Relaxed structures from a DFT study of the ligand transfer F* + HI → I* + HF, which hands I to a top Hf atom (originally bonded to 5 F and 1 O) on amorphous HfO2 with 6.7 F per nm²

They can include metastable forms and reference structures, such as a clean host or a free molecule. Learned potentials proposed many of the starting structures, and made any amorphous part.

A slab (F8H7Hf28IO55), relaxed in r2SCAN+rVV10 with the first 49 atoms held:
99
Lattice="11.0452 0 0 -0.3012 10.8186 0 0 0 27.5" pbc="T T F"
H 3.936 6.808 6
O 4.147 7.473 6.655
H 0.503 1.544 7.021
H 2.618 3.776 7.005
O 1.034 0.885 7.479
O 1.971 3.436 7.627
H 6.892 8.544 7.691
O 1.544 9.102 7.869
O 9.528 8.735 8.066
Hf 3.057 7.979 8.209
H 4.377 10.627 8.22
O 2.018 6.307 8.3
O 4.565 9.685 8.312
O 6.901 8.257 8.61
Hf -0.088 9.996 8.559
O 10.165 4.413 8.75
Hf 2.333 1.742 8.914
O 4.261 1.958 8.916
Hf 1.026 4.792 8.981
H 6.879 6.044 8.958
O 9.872 0.572 9.287
O 6.962 5.309 9.578
O 7.571 2.533 9.751
Hf 8.725 8.243 9.782
O 1.72 0.124 9.932
Hf 5.617 9.168 10.042
O 1.548 3.061 10.13
Hf 8.717 4.309 10.109
O 3.958 7.954 10.117
Hf 5.618 2.347 10.356
O 9.403 6.454 10.389
O 10.53 9.066 10.431
O 5.564 0.263 10.567
Hf 8.797 1.012 10.78
O 7.66 9.826 10.836
O 0.983 5.385 10.872
O 5.046 4.194 10.951
O 6.887 7.56 10.973
O 9.74 2.813 11.215
Hf 6.206 5.764 11.69
O 1.466 8.172 11.661
Hf 0.733 10.249 11.7
Hf -0.152 6.857 11.828
Hf 0.517 3.438 11.92
O 7.726 4.499 11.956
O 4.279 2.079 12.061
O 6.846 1.814 12.203
Hf 3.387 7.977 12.179
O 5.192 9.052 12.168
O 9.952 0.184 12.265
O 0.98 1.501 12.352
O 4.183 6.148 12.36
O 10.294 5.047 12.613
O 2.781 10.202 12.586
Hf 5.153 0.313 12.654
Hf 7.391 8.707 12.734
Hf 4.032 3.963 12.805
O 9.413 8.122 12.81
O 2.045 4.108 13.179
O 6.867 6.837 13.388
O 6.697 10.45 13.505
Hf 7.382 3.164 13.624
O 5.772 4.382 13.653
O 0.425 9.904 13.728
O 0.401 6.861 13.932
Hf 10.74 1.072 13.995
O -0.045 3.155 14.245
O 2.969 8.104 14.236
O 8.81 1.786 14.326
O 3.779 2.747 14.534
O 4.454 0.141 14.572
Hf 10.29 5.132 14.596
O 8.299 4.743 14.764
Hf 10.136 8.62 14.761
Hf 2.232 10.126 14.76
O 7.888 8.678 14.901
O 1.534 1.2 15.033
O 6.432 1.862 15.072
Hf 1.906 3.322 15.117
Hf 7.83 0.185 15.179
Hf 7.502 6.619 15.245
O 3.305 5.226 15.337
Hf 1.89 6.872 15.396
O 9.552 10.518 15.353
O 9.492 6.828 15.619
F 5.467 7.167 15.703
O 0.843 5.035 15.842
Hf 4.617 1.653 15.924
O 0.953 8.627 15.867
F 3.322 0.036 16.634
F 5.251 3.663 16.574
Hf 4.621 5.572 16.73
F 6.429 10.715 16.793
F 2.869 2.732 16.87
F 6.772 5.684 16.957
F 3.155 7.07 17.076
F 4.234 5.167 18.567
I 5.253 1.635 19.051
H 4.628 3.131 19.196

A slab (F8H7Hf28IO55), relaxed in r2SCAN+rVV10 with the first 49 atoms held:
99
Lattice="11.0452 0 0 -0.3012 10.8186 0 0 0 27.5" pbc="T T F"
H 3.936 6.808 6
O 4.147 7.473 6.655
H 0.503 1.544 7.021
H 2.618 3.776 7.005
O 1.034 0.885 7.479
O 1.971 3.436 7.627
H 6.892 8.544 7.691
O 1.544 9.102 7.869
O 9.528 8.735 8.066
Hf 3.057 7.979 8.209
H 4.377 10.627 8.22
O 2.018 6.307 8.3
O 4.565 9.685 8.312
O 6.901 8.257 8.61
Hf -0.088 9.996 8.559
O 10.165 4.413 8.75
Hf 2.333 1.742 8.914
O 4.261 1.958 8.916
Hf 1.026 4.792 8.981
H 6.879 6.044 8.958
O 9.872 0.572 9.287
O 6.962 5.309 9.578
O 7.571 2.533 9.751
Hf 8.725 8.243 9.782
O 1.72 0.124 9.932
Hf 5.617 9.168 10.042
O 1.548 3.061 10.13
Hf 8.717 4.309 10.109
O 3.958 7.954 10.117
Hf 5.618 2.347 10.356
O 9.403 6.454 10.389
O 10.53 9.066 10.431
O 5.564 0.263 10.567
Hf 8.797 1.012 10.78
O 7.66 9.826 10.836
O 0.983 5.385 10.872
O 5.046 4.194 10.951
O 6.887 7.56 10.973
O 9.74 2.813 11.215
Hf 6.206 5.764 11.69
O 1.466 8.172 11.661
Hf 0.733 10.249 11.7
Hf -0.152 6.857 11.828
Hf 0.517 3.438 11.92
O 7.726 4.499 11.956
O 4.279 2.079 12.061
O 6.846 1.814 12.203
Hf 3.387 7.977 12.179
O 5.192 9.052 12.168
O 9.963 0.178 12.251
O 0.983 1.498 12.355
O 4.181 6.146 12.359
Hf 5.168 0.322 12.65
O 10.298 5.041 12.614
O 2.769 10.188 12.583
Hf 4.038 3.958 12.817
O 9.403 8.12 12.823
Hf 7.387 8.712 12.756
O 2.052 4.096 13.191
O 6.861 6.838 13.39
Hf 7.394 3.189 13.593
O 6.698 10.458 13.558
O 5.778 4.409 13.652
O 0.411 9.89 13.734
O 0.404 6.851 13.936
Hf 10.736 1.058 13.988
O -0.039 3.138 14.25
O 2.978 8.086 14.238
O 8.797 1.773 14.261
O 4.431 0.138 14.54
O 3.806 2.735 14.546
Hf 10.309 5.121 14.601
O 8.319 4.724 14.759
Hf 10.12 8.608 14.774
Hf 2.224 10.107 14.753
O 7.87 8.643 14.932
O 1.534 1.174 15.032
O 6.424 1.946 15.003
Hf 1.923 3.293 15.13
Hf 7.793 0.29 15.217
Hf 7.497 6.596 15.242
O 9.506 10.517 15.343
O 3.323 5.16 15.388
Hf 1.91 6.854 15.407
O 9.491 6.806 15.627
O 0.861 5.019 15.844
F 5.499 7.112 15.804
Hf 4.636 1.595 15.923
O 0.954 8.604 15.869
F 3.347 0.004 16.637
F 6.311 0.151 16.675
F 5.231 3.503 16.823
Hf 4.638 5.488 16.788
F 2.881 2.626 16.871
F 6.796 5.515 16.914
F 3.182 7.049 17.056
H 7.807 3.422 17.286
I 8.934 2.346 17.742
F 4.241 5.28 18.629

A slab (F8H7Hf28IO55), relaxed in r2SCAN+rVV10 with the first 49 atoms held:
99
Lattice="11.0452 0 0 -0.3012 10.8186 0 0 0 27.5" pbc="T T F"
H 3.936 6.808 6
O 4.147 7.473 6.655
H 0.503 1.544 7.021
H 2.618 3.776 7.005
O 1.034 0.885 7.479
O 1.971 3.436 7.627
H 6.892 8.544 7.691
O 1.544 9.102 7.869
O 9.528 8.735 8.066
Hf 3.057 7.979 8.209
H 4.377 10.627 8.22
O 2.018 6.307 8.3
O 4.565 9.685 8.312
O 6.901 8.257 8.61
Hf -0.088 9.996 8.559
O 10.165 4.413 8.75
Hf 2.333 1.742 8.914
O 4.261 1.958 8.916
Hf 1.026 4.792 8.981
H 6.879 6.044 8.958
O 9.872 0.572 9.287
O 6.962 5.309 9.578
O 7.571 2.533 9.751
Hf 8.725 8.243 9.782
O 1.72 0.124 9.932
Hf 5.617 9.168 10.042
O 1.548 3.061 10.13
Hf 8.717 4.309 10.109
O 3.958 7.954 10.117
Hf 5.618 2.347 10.356
O 9.403 6.454 10.389
O 10.53 9.066 10.431
O 5.564 0.263 10.567
Hf 8.797 1.012 10.78
O 7.66 9.826 10.836
O 0.983 5.385 10.872
O 5.046 4.194 10.951
O 6.887 7.56 10.973
O 9.74 2.813 11.215
Hf 6.206 5.764 11.69
O 1.466 8.172 11.661
Hf 0.733 10.249 11.7
Hf -0.152 6.857 11.828
Hf 0.517 3.438 11.92
O 7.726 4.499 11.956
O 4.279 2.079 12.061
O 6.846 1.814 12.203
Hf 3.387 7.977 12.179
O 5.192 9.052 12.168
O 9.967 0.177 12.248
O 0.985 1.499 12.356
O 4.181 6.146 12.359
Hf 5.17 0.322 12.65
O 10.299 5.042 12.615
O 2.769 10.189 12.585
Hf 4.038 3.959 12.815
O 9.403 8.119 12.822
Hf 7.385 8.71 12.757
O 2.052 4.097 13.19
O 6.861 6.837 13.39
Hf 7.394 3.19 13.597
O 6.698 10.457 13.557
O 5.777 4.407 13.652
O 0.412 9.891 13.734
O 0.403 6.852 13.936
Hf 10.737 1.058 13.986
O 2.976 8.088 14.238
O 8.798 1.769 14.258
O -0.04 3.139 14.251
O 4.433 0.138 14.542
O 3.804 2.733 14.544
Hf 10.306 5.122 14.602
O 8.318 4.727 14.753
Hf 10.119 8.605 14.772
Hf 2.225 10.108 14.752
O 7.871 8.644 14.932
O 1.527 1.174 15.041
O 6.427 1.944 15.006
Hf 1.923 3.298 15.127
Hf 7.793 0.287 15.215
Hf 7.495 6.593 15.244
O 9.51 10.516 15.344
O 3.32 5.16 15.385
Hf 1.91 6.854 15.407
O 9.491 6.807 15.628
O 0.859 5.019 15.846
F 5.487 7.111 15.782
Hf 4.637 1.599 15.922
O 0.954 8.605 15.87
F 3.346 0.01 16.639
F 6.322 0.159 16.685
F 5.221 3.503 16.817
Hf 4.642 5.487 16.785
F 2.872 2.629 16.871
F 6.787 5.533 16.913
F 3.182 7.05 17.054
H 10.41 1.241 17.846
I 9.113 2.206 17.751
F 4.241 5.285 18.626

A slab (F7H6Hf28IO55), relaxed in r2SCAN+rVV10 with the first 49 atoms held:
97
Lattice="11.0452 0 0 -0.3012 10.8186 0 0 0 27.5" pbc="T T F"
H 3.936 6.808 6
O 4.147 7.473 6.655
H 0.503 1.544 7.021
H 2.618 3.776 7.005
O 1.034 0.885 7.479
O 1.971 3.436 7.627
H 6.892 8.544 7.691
O 1.544 9.102 7.869
O 9.528 8.735 8.066
Hf 3.057 7.979 8.209
H 4.377 10.627 8.22
O 2.018 6.307 8.3
O 4.565 9.685 8.312
O 6.901 8.257 8.61
Hf -0.088 9.996 8.559
O 10.165 4.413 8.75
Hf 2.333 1.742 8.914
O 4.261 1.958 8.916
Hf 1.026 4.792 8.981
H 6.879 6.044 8.958
O 9.872 0.572 9.287
O 6.962 5.309 9.578
O 7.571 2.533 9.751
Hf 8.725 8.243 9.782
O 1.72 0.124 9.932
Hf 5.617 9.168 10.042
O 1.548 3.061 10.13
Hf 8.717 4.309 10.109
O 3.958 7.954 10.117
Hf 5.618 2.347 10.356
O 9.403 6.454 10.389
O 10.53 9.066 10.431
O 5.564 0.263 10.567
Hf 8.797 1.012 10.78
O 7.66 9.826 10.836
O 0.983 5.385 10.872
O 5.046 4.194 10.951
O 6.887 7.56 10.973
O 9.74 2.813 11.215
Hf 6.206 5.764 11.69
O 1.466 8.172 11.661
Hf 0.733 10.249 11.7
Hf -0.152 6.857 11.828
Hf 0.517 3.438 11.92
O 7.726 4.499 11.956
O 4.279 2.079 12.061
O 6.846 1.814 12.203
Hf 3.387 7.977 12.179
O 5.192 9.052 12.168
O 9.951 0.187 12.266
O 0.98 1.497 12.356
O 4.187 6.137 12.366
Hf 5.176 0.321 12.645
O 10.293 5.042 12.602
O 2.772 10.192 12.578
Hf 7.394 8.696 12.741
Hf 4.05 3.956 12.844
O 9.404 8.12 12.824
O 2.06 4.076 13.177
O 6.857 6.83 13.389
O 6.728 10.459 13.492
Hf 7.412 3.172 13.602
O 5.787 4.366 13.679
O 0.417 9.9 13.73
O 0.398 6.86 13.922
Hf 10.748 1.06 14.001
O -0.05 3.151 14.232
O 2.982 8.092 14.229
O 8.814 1.765 14.342
O 4.472 0.083 14.542
Hf 10.287 5.147 14.585
O 3.777 2.699 14.66
O 8.306 4.737 14.75
Hf 2.234 10.092 14.749
Hf 10.144 8.607 14.778
O 7.84 8.674 14.93
O 1.539 1.19 15.046
O 6.432 1.863 14.952
Hf 1.883 3.318 15.115
Hf 7.814 0.195 15.174
Hf 7.48 6.598 15.248
O 3.315 5.171 15.302
Hf 1.928 6.827 15.393
O 9.53 10.503 15.358
O 9.474 6.826 15.613
F 5.43 7.049 15.739
O 0.832 5.046 15.814
O 0.965 8.603 15.849
Hf 4.719 1.53 15.923
F 3.076 10.76 16.614
F 6.447 0.145 16.719
F 5.34 3.504 16.709
Hf 4.647 5.43 16.784
F 6.795 5.567 16.905
F 3.118 6.937 17.084
I 2.584 2.823 17.916
F 4.591 5.525 18.675
